Relaxed structures from a DFT study of Ti on Al's site at the prismatic stacking fault on (11-20) in AlN (P63mc)

They can include metastable forms and reference structures, such as a clean host or a free molecule. Learned potentials proposed many of the starting structures, and made any amorphous part.

A guest at one site (Al119N120Ti, charge +1), relaxed in r2SCAN:
240
Lattice="9.9579 0 0 0 10.7633 0 -2.4895 0 23.4933" pbc="T T T"
Al 0.014 0.898 0.71
N 3.094 0.898 0.717
Al 4.993 0.897 0.714
N 8.072 0.898 0.717
N 0.604 4.487 0.715
Al 2.504 4.487 0.713
N 5.583 4.486 0.717
Al 7.482 4.487 0.713
Al 0.014 6.28 0.713
N 3.093 6.28 0.718
Al 4.993 6.279 0.714
N 8.072 6.28 0.718
N 0.604 9.868 0.716
Al 2.504 9.868 0.714
N 5.583 9.868 0.718
Al 7.482 9.868 0.714
N 0.603 1.797 2.264
Al 2.503 1.797 2.262
N 5.582 1.796 2.27
Al 7.481 1.797 2.263
Al 0.013 3.59 2.262
N 3.093 3.59 2.27
Al 4.992 3.589 2.265
N 8.071 3.59 2.271
N 0.603 7.178 2.27
Al 2.503 7.178 2.265
N 5.582 7.177 2.271
Al 7.481 7.178 2.265
Al 0.013 8.97 2.263
N 3.092 8.971 2.271
Al 4.992 8.97 2.265
N 8.071 8.971 2.271
Al 0.011 0.898 3.804
N 3.092 0.9 3.821
Al 4.991 0.897 3.815
N 8.069 0.899 3.822
N 0.602 4.489 3.819
Al 2.502 4.49 3.815
N 5.58 4.486 3.824
Al 7.48 4.489 3.816
Al 0.011 6.281 3.815
N 3.091 6.283 3.824
Al 4.99 6.279 3.818
N 8.07 6.282 3.825
N 0.601 9.87 3.821
Al 2.501 9.87 3.815
N 5.58 9.867 3.825
Al 7.479 9.869 3.816
N 0.601 1.798 5.362
Al 2.502 1.802 5.361
N 5.579 1.794 5.379
Al 7.476 1.802 5.362
Al 0.011 3.593 5.362
N 3.089 3.594 5.378
Al 4.989 3.589 5.369
N 8.069 3.593 5.379
N 0.6 7.179 5.377
Al 2.5 7.181 5.369
N 5.578 7.175 5.38
Al 7.477 7.18 5.369
Al 0.008 8.968 5.361
N 3.087 8.976 5.379
Al 4.987 8.967 5.368
N 8.067 8.975 5.38
Al 0 0.885 6.877
N 3.09 0.905 6.925
Al 4.988 0.886 6.916
N 8.064 0.905 6.929
N 0.6 4.492 6.92
Al 2.501 4.503 6.917
N 5.578 4.479 6.931
Al 7.473 4.5 6.916
Al 0.006 6.28 6.917
N 3.086 6.293 6.932
Al 4.985 6.272 6.922
N 8.066 6.291 6.932
N 0.595 9.864 6.93
Al 2.497 9.877 6.918
N 5.573 9.858 6.933
Al 7.468 9.874 6.919
N 0.626 1.816 8.42
Al 2.53 1.832 8.457
N 5.579 1.783 8.488
Al 7.466 1.827 8.458
Al 0.004 3.605 8.46
N 3.1 3.606 8.478
Al 4.991 3.577 8.483
N 8.072 3.596 8.48
N 0.601 7.172 8.488
Al 2.497 7.193 8.485
N 5.579 7.168 8.484
Al 7.47 7.19 8.484
Al -0.007 8.94 8.457
Al 4.981 8.945 8.478
N 3.084 8.982 8.484
N 8.066 8.98 8.486
Ti 0.051 0.922 10.019
Al 4.979 0.898 10.009
N 3.059 0.967 10.011
N 8.091 0.956 10.008
N 0.605 4.402 10.011
N 5.585 4.421 10.01
Al 2.507 4.488 10.009
Al 7.478 4.492 10.008
Al 0.01 6.27 10.01
N 3.091 6.342 10.011
Al 4.989 6.275 10.01
N 8.073 6.343 10.01
N 0.591 9.808 10.012
N 5.571 9.807 10.009
Al 7.458 9.831 10.016
Al 2.529 9.866 10.01
Al 2.537 0.888 11.841
Al 7.462 0.88 11.847
N 5.575 0.96 11.811
N 3.095 4.416 11.811
N 8.074 4.414 11.809
Al 0.011 4.488 11.821
Al 4.992 4.488 11.817
N 0.605 6.34 11.81
Al 2.504 6.271 11.817
N 5.583 6.342 11.812
Al 7.478 6.27 11.818
N 3.085 9.802 11.813
N 8.065 9.801 11.813
Al 4.988 9.863 11.821
N 0.62 0.947 11.861
Al -0.007 9.836 11.854
Al 4.989 1.82 13.35
N 8.072 1.779 13.344
N 0.605 3.592 13.341
Al 2.5 3.569 13.342
N 5.585 3.596 13.339
Al 7.474 3.569 13.34
Al 0.006 7.182 13.344
N 3.093 7.164 13.339
Al 4.985 7.19 13.34
N 8.073 7.163 13.338
Al 2.5 8.94 13.349
N 5.578 8.977 13.339
Al 0 1.824 13.384
N 3.098 1.786 13.351
Al 7.467 8.937 13.35
N 0.605 8.968 13.35
N 0.599 0.899 14.904
Al 2.499 0.885 14.911
N 5.577 0.902 14.891
Al 7.473 0.883 14.911
Al 0.008 4.493 14.905
N 3.088 4.475 14.891
Al 4.987 4.494 14.901
N 8.068 4.473 14.889
N 0.6 6.282 14.892
Al 2.499 6.266 14.902
N 5.578 6.285 14.889
Al 7.475 6.265 14.901
Al 0.005 9.872 14.913
N 3.086 9.857 14.89
Al 4.984 9.874 14.904
N 8.066 9.855 14.889
N 3.091 1.79 16.447
N 8.069 1.79 16.445
N 0.601 3.588 16.444
N 5.58 3.589 16.442
N 3.09 7.171 16.443
N 8.069 7.17 16.442
N 0.601 8.968 16.447
N 5.579 8.97 16.442
Al 0.011 1.796 16.463
Al 4.99 1.796 16.454
Al 2.502 3.584 16.452
Al 7.479 3.584 16.451
Al 0.011 7.174 16.453
Al 4.99 7.176 16.45
Al 2.501 8.963 16.454
Al 7.478 8.963 16.453
N 0.603 0.895 18.003
Al 2.503 0.894 18.007
N 5.581 0.896 17.998
Al 7.48 0.894 18.006
N -1.887 4.483 17.997
Al 0.012 4.485 18.004
N 3.092 4.483 17.998
Al 4.992 4.485 18.003
N 0.603 6.277 17.998
Al 2.502 6.276 18.003
N 5.581 6.278 17.997
Al 7.481 6.276 18.003
N -1.887 9.864 17.997
Al 0.012 9.865 18.007
N 3.092 9.864 17.998
Al 4.991 9.866 18.004
N -1.886 7.175 19.55
N -1.886 1.794 19.551
Al 0.014 1.794 19.558
N 3.093 1.794 19.552
Al 4.993 1.794 19.555
N 0.604 3.587 19.551
Al 2.503 3.587 19.555
N 5.582 3.587 19.55
Al 7.482 3.587 19.554
Al 0.014 7.175 19.555
N 3.093 7.175 19.551
Al 4.993 7.175 19.554
N 0.604 8.968 19.552
Al 2.503 8.968 19.555
N 5.582 8.969 19.551
Al 7.482 8.968 19.555
N 0.604 0.896 21.106
Al 2.504 0.896 21.106
N 5.583 0.896 21.104
Al 7.482 0.896 21.105
N -1.885 4.485 21.103
Al 0.014 4.485 21.105
N 3.094 4.485 21.104
Al 4.993 4.485 21.105
N 0.604 6.278 21.105
Al 2.504 6.278 21.106
N 5.583 6.278 21.104
Al 7.483 6.278 21.105
N -1.885 9.867 21.103
Al 0.014 9.866 21.106
N 3.094 9.867 21.104
Al 4.993 9.867 21.105
N -1.885 1.795 22.655
Al 0.014 1.795 22.656
N 3.094 1.795 22.658
Al 4.993 1.795 22.656
N 0.604 3.588 22.657
Al 2.504 3.588 22.656
N 5.583 3.588 22.657
Al 7.483 3.588 22.655
N -1.885 7.177 22.656
Al 0.014 7.176 22.656
N 3.094 7.176 22.657
Al 4.993 7.176 22.656
N 0.604 8.969 22.658
Al 2.504 8.969 22.657
N 5.583 8.97 22.657
Al 7.483 8.969 22.656

A guest at one site (Al119N120Ti, charge +1), relaxed in r2SCAN:
240
Lattice="9.9579 0 0 0 10.7633 0 -2.4895 0 23.4933" pbc="T T T"
Al 0.013 0.896 0.71
N 3.092 0.897 0.717
Al 4.992 0.896 0.711
N 8.071 0.897 0.717
N 0.603 4.486 0.713
Al 2.503 4.486 0.709
N 5.582 4.485 0.717
Al 7.481 4.486 0.71
Al 0.013 6.28 0.71
N 3.092 6.279 0.717
Al 4.992 6.279 0.712
N 8.071 6.279 0.717
N 0.603 9.867 0.716
Al 2.503 9.867 0.711
N 5.582 9.867 0.717
Al 7.481 9.867 0.712
N 0.601 1.795 2.269
Al 2.502 1.795 2.261
N 5.58 1.794 2.271
Al 7.479 1.794 2.262
Al 0.011 3.587 2.254
N 3.091 3.588 2.269
Al 4.99 3.587 2.261
N 8.07 3.588 2.27
N 0.601 7.177 2.269
Al 2.501 7.177 2.262
N 5.58 7.176 2.271
Al 7.479 7.178 2.262
Al 0.011 8.97 2.261
N 3.091 8.97 2.27
Al 4.99 8.969 2.263
N 8.07 8.97 2.271
Al 0.009 0.894 3.808
N 3.088 0.899 3.823
Al 4.988 0.895 3.814
N 8.068 0.899 3.824
N 0.6 4.486 3.815
Al 2.501 4.488 3.809
N 5.578 4.484 3.823
Al 7.475 4.489 3.809
Al 0.009 6.281 3.81
N 3.088 6.28 3.823
Al 4.988 6.279 3.816
N 8.068 6.28 3.824
N 0.6 9.867 3.822
Al 2.5 9.868 3.815
N 5.578 9.866 3.824
Al 7.477 9.868 3.815
Al 0 3.577 5.334
N 0.596 1.792 5.379
Al 2.5 1.793 5.367
N 5.575 1.791 5.379
Al 7.472 1.793 5.367
N 3.086 3.589 5.374
Al 4.988 3.582 5.363
N 8.065 3.592 5.379
N 0.599 7.177 5.372
Al 2.5 7.182 5.366
N 5.576 7.173 5.379
Al 7.473 7.183 5.365
Al 0.007 8.969 5.363
N 3.087 8.973 5.378
Al 4.987 8.968 5.37
N 8.066 8.974 5.379
Al -0.003 0.861 6.897
N 3.085 0.901 6.927
Al 4.985 0.882 6.918
N 8.063 0.905 6.931
N 0.609 4.5 6.897
Al 2.531 4.505 6.907
N 5.567 4.476 6.932
Al 7.456 4.509 6.899
Al -0.003 6.307 6.915
N 3.085 6.292 6.931
Al 4.985 6.278 6.925
N 8.063 6.288 6.931
N 0.597 9.851 6.929
Al 2.498 9.869 6.924
N 5.574 9.857 6.932
Al 7.47 9.869 6.924
N 0.617 1.742 8.486
Al 2.534 1.793 8.485
N 5.574 1.785 8.482
Al 7.458 1.784 8.487
Ti 0.038 3.567 8.484
N 3.07 3.594 8.478
Al 4.981 3.565 8.485
N 8.065 3.598 8.486
N 0.601 7.162 8.485
Al 2.497 7.199 8.487
N 5.579 7.166 8.484
Al 7.468 7.201 8.487
Al 0.005 8.95 8.487
N 3.09 8.978 8.484
Al 4.984 8.951 8.488
N 8.072 8.978 8.483
Al 0.007 0.859 10.034
Al 4.993 0.888 10.018
N 3.096 0.956 10.014
N 8.076 0.96 10.009
N 0.618 4.422 10.038
N 5.573 4.42 10.008
Al 2.549 4.493 10.023
Al 7.46 4.5 10.033
Al -0.004 6.322 10.028
N 3.091 6.34 10.01
Al 4.991 6.284 10.014
N 8.068 6.341 10.011
N 0.605 9.788 10.017
N 5.584 9.801 10.01
Al 2.505 9.861 10.017
Al 7.478 9.861 10.016
Al 2.505 0.887 11.825
Al 7.48 0.89 11.823
N 0.607 0.954 11.816
N 5.586 0.959 11.813
N 3.095 4.423 11.819
N 8.072 4.427 11.817
Al 4.992 4.49 11.828
N 0.603 6.345 11.813
Al 2.506 6.28 11.825
N 5.582 6.342 11.812
Al 7.474 6.286 11.829
N 3.096 9.799 11.814
N 8.076 9.8 11.813
Al 0.014 9.858 11.831
Al 4.993 9.866 11.822
Al 0 4.509 11.864
Al 0.008 1.812 13.343
N 3.095 1.784 13.34
Al 4.988 1.813 13.341
N 8.075 1.785 13.339
N 0.607 3.596 13.348
Al 2.5 3.563 13.347
N 5.584 3.596 13.341
Al 7.474 3.563 13.346
N 3.094 7.165 13.342
Al 4.987 7.198 13.344
N 8.075 7.168 13.343
Al 2.501 8.948 13.345
N 0.609 8.975 13.347
N 5.585 8.977 13.341
Al 7.476 8.95 13.344
Al 0.008 7.201 13.352
N 0.601 0.904 14.89
Al 2.499 0.886 14.901
N 5.579 0.905 14.889
Al 7.477 0.887 14.9
Al 0.008 4.493 14.91
N 3.089 4.476 14.891
Al 4.988 4.494 14.902
N 8.068 4.476 14.89
N 0.6 6.284 14.891
Al 2.499 6.267 14.903
N 5.578 6.286 14.89
Al 7.476 6.268 14.903
Al 0.009 9.877 14.904
N 3.09 9.858 14.891
Al 4.989 9.876 14.901
N 8.069 9.859 14.89
N 3.092 1.791 16.443
Al 4.992 1.796 16.449
N 8.071 1.791 16.442
N 0.603 3.588 16.446
N 5.581 3.59 16.443
N 3.091 7.172 16.443
Al 4.991 7.178 16.45
N 8.071 7.173 16.443
N 0.602 8.971 16.444
N 5.581 8.971 16.443
Al 7.481 8.967 16.45
Al 0.012 1.795 16.451
Al 2.503 3.584 16.451
Al 7.48 3.584 16.451
Al 0.012 7.178 16.451
Al 2.502 8.966 16.45
N 0.603 0.897 17.998
Al 2.503 0.895 18.001
N 5.582 0.897 17.997
Al 7.482 0.895 18
N -1.886 4.484 17.997
Al 0.013 4.485 18.003
N 3.093 4.484 17.998
Al 4.992 4.486 18.001
N 0.603 6.279 17.998
Al 2.503 6.277 18.001
N 5.582 6.279 17.997
Al 7.482 6.277 18.001
N -1.886 9.865 17.997
Al 0.013 9.867 18.002
N 3.093 9.865 17.998
Al 4.992 9.867 18.001
N -1.885 1.794 19.55
Al 0.014 1.794 19.552
N 3.093 1.794 19.55
Al 4.993 1.794 19.552
N 0.604 3.587 19.551
Al 2.504 3.587 19.552
N 5.583 3.587 19.55
Al 7.482 3.587 19.551
N -1.885 7.176 19.55
Al 0.014 7.176 19.552
N 3.093 7.175 19.551
Al 4.993 7.176 19.552
N 0.604 8.969 19.551
Al 2.504 8.969 19.552
N 5.583 8.969 19.55
Al 7.482 8.969 19.552
N 0.604 0.896 21.104
Al 2.504 0.896 21.103
N 5.583 0.897 21.104
Al 7.483 0.896 21.102
N -1.885 4.485 21.103
Al 0.014 4.485 21.103
N 3.094 4.485 21.104
Al 4.993 4.485 21.102
N 0.604 6.278 21.104
Al 2.504 6.278 21.103
N 5.583 6.278 21.104
Al 7.483 6.278 21.102
N -1.885 9.867 21.103
Al 0.014 9.867 21.103
N 3.094 9.867 21.104
Al 4.993 9.867 21.103
N -1.886 1.795 22.656
Al 0.014 1.794 22.653
N 3.093 1.794 22.657
Al 4.993 1.794 22.653
N 0.604 3.587 22.656
Al 2.503 3.587 22.653
N 5.583 3.588 22.657
Al 7.482 3.588 22.651
N -1.886 7.177 22.656
Al 0.014 7.176 22.653
N 3.093 7.176 22.657
Al 4.993 7.176 22.653
N 0.604 8.969 22.657
Al 2.503 8.969 22.654
N 5.583 8.969 22.657
Al 7.482 8.97 22.653

A guest at one site (Al119N120Ti, charge +1), relaxed in r2SCAN:
240
Lattice="9.9579 0 0 0 10.7633 0 -2.4895 0 23.4933" pbc="T T T"
Al 0.01 0.896 0.699
N 3.09 0.896 0.715
Al 4.989 0.896 0.707
N 8.069 0.896 0.715
N 0.6 4.485 0.714
Al 2.5 4.486 0.707
N 5.579 4.484 0.717
Al 7.478 4.486 0.708
Al 0.01 6.278 0.707
N 3.09 6.278 0.716
Al 4.989 6.278 0.709
N 8.069 6.279 0.717
N 0.6 9.867 0.715
Al 2.5 9.866 0.707
N 5.579 9.866 0.717
Al 7.478 9.866 0.708
N 0.599 1.795 2.261
Al 2.5 1.796 2.255
N 5.576 1.793 2.27
Al 7.473 1.797 2.254
Al 0.007 3.589 2.255
N 3.087 3.588 2.269
Al 4.987 3.588 2.261
N 8.066 3.588 2.27
N 0.599 7.176 2.268
Al 2.499 7.175 2.26
N 5.577 7.175 2.27
Al 7.476 7.176 2.261
Al 0.008 8.965 2.253
N 3.087 8.97 2.269
Al 4.987 8.967 2.26
N 8.067 8.97 2.27
Al -0.003 0.884 3.776
N 3.085 0.897 3.819
Al 4.987 0.893 3.81
N 8.063 0.898 3.822
N 0.598 4.486 3.816
Al 2.499 4.489 3.811
N 5.574 4.483 3.823
Al 7.471 4.49 3.81
Al 0.006 6.278 3.809
N 3.086 6.28 3.822
Al 4.986 6.279 3.816
N 8.065 6.28 3.823
N 0.595 9.865 3.823
Al 2.499 9.864 3.813
N 5.574 9.865 3.823
Al 7.469 9.864 3.812
N 0.603 1.808 5.345
Al 7.459 1.811 5.347
Al -0.004 8.939 5.344
Al 2.532 1.806 5.357
N 5.566 1.789 5.381
Al -0.004 3.624 5.362
N 3.084 3.595 5.378
Al 4.986 3.594 5.373
N 8.062 3.592 5.378
N 0.596 7.165 5.376
Al 2.498 7.172 5.371
N 5.573 7.172 5.379
Al 7.47 7.17 5.372
N 3.084 8.97 5.376
Al 4.986 8.963 5.367
N 8.062 8.972 5.379
Ti 0.041 0.889 6.928
N 3.056 0.906 6.931
Al 4.977 0.888 6.929
N 8.071 0.905 6.93
N 0.593 4.474 6.93
Al 2.496 4.498 6.928
N 5.572 4.477 6.931
Al 7.466 4.499 6.928
Al 0.002 6.272 6.929
N 3.082 6.288 6.931
Al 4.981 6.271 6.929
N 8.063 6.287 6.931
N 0.602 9.822 6.931
Al 7.457 9.845 6.929
Al 2.531 9.856 6.929
N 5.566 9.861 6.931
N 0.611 1.803 8.517
Al 2.53 1.826 8.507
N 5.575 1.783 8.48
Al 7.458 1.832 8.519
Al -0.004 3.605 8.499
N 3.092 3.602 8.482
Al 4.986 3.576 8.491
N 8.069 3.599 8.482
N 0.604 7.159 8.486
Al 2.498 7.191 8.493
N 5.581 7.166 8.482
Al 7.47 7.189 8.493
Al -0.004 8.921 8.523
Al 4.985 8.943 8.498
N 3.091 8.977 8.486
N 8.07 8.978 8.483
Al 4.994 0.891 10.021
N 3.097 0.957 10.014
N 8.075 0.96 10.011
N 0.61 4.424 10.015
N 5.586 4.421 10.01
Al 2.507 4.492 10.019
Al 7.479 4.494 10.02
Al 0.014 6.275 10.024
N 3.097 6.342 10.012
Al 4.993 6.276 10.017
N 8.077 6.344 10.011
N 0.605 9.809 10.01
N 5.585 9.804 10.01
Al 2.505 9.867 10.02
Al 7.478 9.865 10.021
Al 0.006 0.89 10.052
Al 2.508 0.89 11.829
Al 7.48 0.891 11.829
N 0.611 0.954 11.825
N 5.587 0.958 11.814
N 3.099 4.421 11.814
N 8.078 4.422 11.813
Al 0.015 4.489 11.828
Al 4.995 4.488 11.822
N 0.61 6.342 11.816
Al 2.507 6.276 11.824
N 5.588 6.342 11.813
Al 7.484 6.277 11.824
N 3.097 9.8 11.814
N 8.078 9.802 11.813
Al 0.016 9.861 11.831
Al 4.993 9.866 11.824
Al 0.01 1.816 13.348
N 3.099 1.784 13.342
Al 4.99 1.816 13.342
N 8.077 1.785 13.341
N 0.609 3.595 13.342
Al 2.501 3.566 13.341
N 5.588 3.596 13.34
Al 7.479 3.566 13.34
Al 0.011 7.194 13.344
N 3.099 7.166 13.342
Al 4.991 7.195 13.341
N 8.077 7.167 13.341
Al 2.502 8.945 13.343
Al 7.479 8.946 13.342
N 0.61 8.974 13.345
N 5.588 8.977 13.341
N 0.602 0.903 14.893
Al 2.501 0.886 14.9
N 5.581 0.904 14.89
Al 7.479 0.886 14.9
Al 0.011 4.494 14.9
N 3.092 4.476 14.89
Al 4.99 4.494 14.898
N 8.071 4.476 14.889
N 0.603 6.284 14.891
Al 2.501 6.267 14.899
N 5.581 6.285 14.89
Al 7.479 6.268 14.899
Al 0.011 9.875 14.901
N 3.092 9.858 14.89
Al 4.99 9.876 14.899
N 8.071 9.858 14.889
Al 0.014 1.796 16.449
N 3.093 1.791 16.443
Al 4.993 1.796 16.447
N 8.072 1.791 16.442
N 0.604 3.589 16.443
Al 2.503 3.584 16.447
N 5.582 3.589 16.442
Al 7.482 3.585 16.446
Al 0.014 7.177 16.448
N 3.093 7.172 16.443
Al 4.993 7.177 16.446
N 8.072 7.173 16.442
N 0.604 8.971 16.444
Al 2.503 8.966 16.447
N 5.582 8.971 16.442
Al 7.482 8.966 16.447
N 0.604 0.897 17.998
Al 2.504 0.895 17.998
N 5.583 0.897 17.997
Al 7.482 0.895 17.997
N -1.886 4.484 17.996
Al 0.014 4.485 17.998
N 3.093 4.484 17.997
Al 4.993 4.485 17.997
N 0.604 6.278 17.997
Al 2.504 6.277 17.998
N 5.583 6.279 17.997
Al 7.482 6.277 17.997
N -1.886 9.865 17.996
Al 0.014 9.867 17.998
N 3.093 9.865 17.997
Al 4.993 9.867 17.998
N -1.886 1.794 19.549
Al 0.014 1.794 19.548
N 3.093 1.794 19.55
Al 4.993 1.794 19.548
N 0.604 3.587 19.55
Al 2.503 3.587 19.549
N 5.583 3.587 19.55
Al 7.482 3.587 19.548
N -1.886 7.175 19.549
Al 0.014 7.176 19.549
Al 4.993 7.176 19.548
Al 2.503 8.968 19.549
N 5.583 8.969 19.55
Al 7.482 8.968 19.548
N 3.093 7.175 19.55
N 0.604 8.969 19.55
N 0.603 0.896 21.103
Al 2.503 0.896 21.099
N 5.582 0.896 21.103
Al 7.481 0.896 21.097
N -1.886 4.485 21.102
Al 0.013 4.485 21.099
N 3.093 4.485 21.103
Al 4.992 4.485 21.099
N 0.603 6.278 21.103
Al 2.503 6.278 21.1
N 5.582 6.278 21.103
Al 7.482 6.278 21.099
N -1.886 9.867 21.102
Al 0.013 9.866 21.099
N 3.093 9.866 21.103
Al 4.992 9.866 21.099
Al 0.013 1.795 22.648
Al 4.99 1.795 22.649
Al 7.48 3.588 22.648
Al 7.48 8.968 22.648
N -1.887 1.795 22.653
N 3.091 1.794 22.656
N 0.602 3.587 22.656
Al 2.501 3.587 22.65
N 5.581 3.587 22.656
N -1.887 7.176 22.655
Al 0.012 7.176 22.65
N 3.091 7.175 22.657
Al 4.991 7.176 22.65
N 0.602 8.969 22.656
Al 2.501 8.968 22.65
N 5.581 8.969 22.656

A guest at one site (Al119N120Ti, charge +1), relaxed in r2SCAN:
240
Lattice="9.9579 0 0 0 10.7633 0 -2.4895 0 23.4933" pbc="T T T"
Al 0.009 0.893 0.701
N 3.087 0.897 0.716
Al 4.987 0.894 0.707
N 8.068 0.897 0.717
N 0.599 4.485 0.709
Al 2.501 4.486 0.703
N 5.577 4.484 0.717
Al 7.474 4.487 0.702
Al 0.008 6.28 0.703
N 3.088 6.278 0.716
Al 4.987 6.279 0.709
N 8.067 6.278 0.717
N 0.6 9.866 0.715
Al 2.5 9.865 0.708
N 5.578 9.866 0.717
Al 7.476 9.866 0.708
Al -0.002 3.575 2.225
N 0.596 1.792 2.271
Al 2.5 1.79 2.26
N 5.574 1.792 2.271
Al 7.47 1.79 2.259
N 3.086 3.586 2.267
Al 4.987 3.583 2.257
N 8.064 3.587 2.27
N 0.598 7.177 2.264
Al 2.5 7.178 2.259
N 5.575 7.174 2.271
Al 7.472 7.179 2.258
Al 0.007 8.969 2.256
N 3.087 8.969 2.27
Al 4.986 8.969 2.263
N 8.066 8.969 2.27
Al -0.003 0.867 3.792
N 3.085 0.895 3.821
Al 4.986 0.89 3.814
N 8.063 0.896 3.824
N 0.604 4.5 3.793
Al 2.533 4.494 3.805
N 5.567 4.481 3.827
Al 7.459 4.5 3.795
Al -0.003 6.316 3.811
N 3.085 6.283 3.824
Al 4.986 6.286 3.821
N 8.062 6.28 3.824
N 0.596 9.856 3.821
Al 2.499 9.86 3.819
N 5.574 9.863 3.825
Al 7.471 9.858 3.819
N 0.604 1.751 5.38
Al 2.533 1.775 5.378
N 5.567 1.792 5.38
Al 7.459 1.764 5.378
Ti 0.043 3.584 5.378
N 3.058 3.59 5.38
Al 4.98 3.585 5.378
N 8.069 3.59 5.38
N 0.594 7.169 5.38
Al 2.498 7.18 5.378
N 5.573 7.172 5.38
Al 7.469 7.181 5.378
Al 0.005 8.968 5.378
N 3.083 8.972 5.38
Al 4.984 8.968 5.378
N 8.064 8.971 5.38
N 3.084 0.901 6.936
Al 4.985 0.881 6.94
N 8.063 0.903 6.932
Al 2.531 4.503 6.95
N 5.567 4.474 6.93
Al -0.005 6.307 6.944
N 3.084 6.29 6.933
Al 4.985 6.277 6.934
N 8.062 6.287 6.933
N 0.596 9.848 6.936
Al 2.497 9.868 6.936
N 5.574 9.856 6.932
Al 7.469 9.867 6.935
Al -0.005 0.857 6.963
N 0.603 4.492 6.963
Al 7.457 4.508 6.959
N 0.604 1.782 8.483
Al 2.5 1.811 8.498
N 5.582 1.783 8.483
Al 7.47 1.81 8.499
Al -0.004 3.551 8.535
N 3.093 3.594 8.487
Al 4.987 3.562 8.502
N 8.071 3.596 8.484
N 0.606 7.167 8.49
Al 2.5 7.199 8.5
N 5.583 7.165 8.484
Al 7.472 7.2 8.502
Al 0.007 8.947 8.504
Al 4.986 8.948 8.496
N 3.095 8.978 8.485
N 8.074 8.978 8.484
Al 0.017 0.888 10.024
Al 4.994 0.891 10.019
N 3.099 0.959 10.011
N 8.08 0.96 10.01
N 0.612 4.422 10.019
N 5.588 4.421 10.011
Al 2.509 4.488 10.023
Al 7.481 4.489 10.024
Al 0.015 6.277 10.024
N 3.098 6.339 10.011
Al 4.994 6.276 10.018
N 8.078 6.339 10.01
N 0.611 9.803 10.013
N 5.589 9.803 10.01
Al 2.508 9.868 10.019
Al 7.484 9.869 10.019
Al 2.508 0.893 11.823
Al 7.486 0.894 11.822
N 0.612 0.959 11.816
N 5.59 0.96 11.813
N 3.101 4.421 11.816
N 8.08 4.422 11.815
Al 0.017 4.49 11.83
Al 4.997 4.488 11.824
N 0.611 6.342 11.816
Al 2.508 6.276 11.824
N 5.59 6.341 11.813
Al 7.486 6.277 11.823
N 3.101 9.802 11.814
N 8.08 9.803 11.813
Al 0.018 9.867 11.825
Al 4.997 9.868 11.822
Al 0.013 1.815 13.341
N 3.1 1.785 13.341
Al 4.992 1.815 13.339
N 8.079 1.785 13.341
N 0.611 3.596 13.344
Al 2.503 3.565 13.341
N 5.589 3.596 13.341
Al 7.481 3.565 13.341
Al 0.013 7.198 13.342
N 3.1 7.167 13.342
Al 4.992 7.197 13.34
N 8.079 7.167 13.341
Al 2.503 8.947 13.34
Al 7.481 8.948 13.339
N 0.611 8.977 13.343
N 5.59 8.977 13.341
N 0.604 0.904 14.891
Al 2.502 0.886 14.897
N 5.583 0.904 14.89
Al 7.481 0.886 14.896
Al 0.012 4.494 14.899
N 3.093 4.477 14.891
Al 4.991 4.494 14.897
N 8.072 4.477 14.89
N 0.604 6.286 14.891
Al 2.502 6.268 14.897
N 5.583 6.286 14.89
Al 7.481 6.268 14.897
Al 0.012 9.876 14.898
N 3.093 9.858 14.89
Al 4.991 9.876 14.897
N 8.072 9.859 14.89
Al 0.015 1.796 16.445
N 3.094 1.791 16.443
Al 4.994 1.796 16.445
N 8.073 1.791 16.442
N 0.604 3.589 16.443
Al 2.504 3.584 16.445
N 5.583 3.59 16.443
Al 7.483 3.585 16.444
Al 0.015 7.178 16.445
N 3.094 7.173 16.443
Al 4.994 7.178 16.445
N 8.073 7.173 16.442
N 0.604 8.971 16.443
Al 2.504 8.966 16.445
N 5.583 8.971 16.443
Al 7.483 8.966 16.444
N 0.604 0.897 17.997
Al 2.504 0.895 17.996
N 5.583 0.897 17.997
Al 7.483 0.895 17.995
N -1.885 4.484 17.996
Al 0.014 4.486 17.996
N 3.094 4.484 17.997
Al 4.993 4.486 17.995
N 0.604 6.279 17.997
Al 2.504 6.277 17.996
N 5.583 6.279 17.997
Al 7.483 6.277 17.995
N -1.885 9.866 17.997
Al 0.014 9.867 17.996
N 3.094 9.865 17.997
Al 4.993 9.867 17.996
N -1.886 1.794 19.549
Al 0.014 1.794 19.546
Al 4.992 1.794 19.546
N 0.604 3.587 19.55
Al 2.503 3.586 19.546
N 5.583 3.587 19.55
Al 7.482 3.587 19.544
N -1.886 7.176 19.549
Al 0.014 7.176 19.546
Al 4.993 7.176 19.546
Al 2.503 8.968 19.547
Al 7.482 8.969 19.546
N 3.093 1.793 19.55
N 3.093 7.175 19.55
N 0.604 8.969 19.55
N 5.583 8.969 19.55
N 0.602 0.896 21.103
Al 2.502 0.895 21.098
N 5.581 0.896 21.104
Al 7.481 0.895 21.096
N -1.887 4.485 21.1
Al 0.013 4.485 21.096
N 3.092 4.484 21.104
Al 4.991 4.485 21.096
N 0.602 6.278 21.103
Al 2.502 6.278 21.098
N 5.581 6.278 21.104
Al 7.481 6.278 21.096
N -1.887 9.866 21.103
Al 0.013 9.866 21.098
N 3.092 9.866 21.104
Al 4.991 9.866 21.098
Al 0.012 1.793 22.648
Al 4.989 1.793 22.648
Al 2.5 3.586 22.648
Al 7.479 3.586 22.64
Al 0.011 7.176 22.648
Al 4.989 7.176 22.648
Al 2.501 8.968 22.65
Al 7.479 8.969 22.647
N -1.889 1.794 22.655
N 3.09 1.793 22.657
N 0.601 3.587 22.655
N 5.58 3.587 22.656
N -1.888 7.176 22.655
N 3.09 7.175 22.657
N 0.601 8.969 22.657
N 5.58 8.969 22.657
